Crystal record: Hf4AgHgN2 (P-3m1)

Hf4AgHgN2 was modelled from Hf2AuN (P63/mmc; itself a constructed crystal) by replacing Au by Hg, then making a 2 + 2 superlattice of Hg and Ag (0001) planes (on the ordered crystal's own axes).

Our DFT code relaxed the cell in r2SCAN, with our DFT code's soft PAW datasets, plane waves to 500 eV, Gaussian smearing of 0.1 eV. A copy was also relaxed with the hybrid HSE06 (our DFT code), PBEsol (our DFT code) and the hybrid HSE12+SOC (our DFT code).

Computing times, on virtual CPUs of a shared AMD EPYC server
Method | k-points | One run
r2SCAN (our DFT code) | 11×11×1 | 76 s on 1 CPU
r2SCAN (VASP) | 11×11×1 | not given
PBEsol (our DFT code) | 11×11×1 | 45 s on 1 CPU
OFR2 (VASP) | 11×11×1 | not given
r2SCAN+SOC (our DFT code) | 11×11×1 | 1.7 min on 4 CPUs
HSE12+SOC (our DFT code) | 10×10×1 | 11 min on 16 CPUs
HSE06 (our DFT code) | 10×10×1 | 80 s on 8 CPUs
One run is the wall time to compute the 16-atom cell from scratch, at fixed geometry with those k-points, plus any analysis of its bands, orbitals and charges, which differs between methods.

HSE06 tends to make a metal's bands too wide and its moments too large, so a GGA is often nearer to measurement. HSE12+SOC tends to make a metal's bands too wide and its moments too large, so a GGA is often nearer to measurement. HSE12 is a refit of the screened hybrid HSE06, with more exact exchange. The density of states is a broadened average over interpolated bands, and can be 20% or more from the value at the Fermi level itself.

Method | Formation energy (eV/atom) | Volume per atom (Å³) | Bulk modulus (GPa) | Density of states within 0.4 eV of E_F (states/eV per atom)
r2SCAN | −0.998 | 16.32 | n/a | 0.40
HSE06 | −0.955 | 16.43 | n/a | 0.32
PBEsol | −1.024 | 15.97 | 161 | 0.45
HSE12+SOC | n/a | 16.35 | n/a | 0.29

It has no band gap in r2SCAN, and the states at the Fermi level are mainly Hf d. It has none in HSE12+SOC or HSE06 either. Local-orbital LDA in the program SIESTA disagrees on the formation energy, giving −1.410 eV/atom.

At 0 K, PBEsol finds no imaginary vibration at the zone centre.

Trigonal, P-3m1 (No. 164), with a = 3.244 Å, c = 28.658 Å
N 2c (0, 0, 0.2497), 1a (0, 0, 0), 1b (0, 0, 1/2)
Hf 2d (2/3, 1/3, 0.0431), 2d (1/3, 2/3, 0.4577), 2d (2/3, 1/3, 0.2062), 2d (1/3, 2/3, 0.2917)
Ag 2d (1/3, 2/3, 0.1246)
Hg 2d (2/3, 1/3, 0.3747)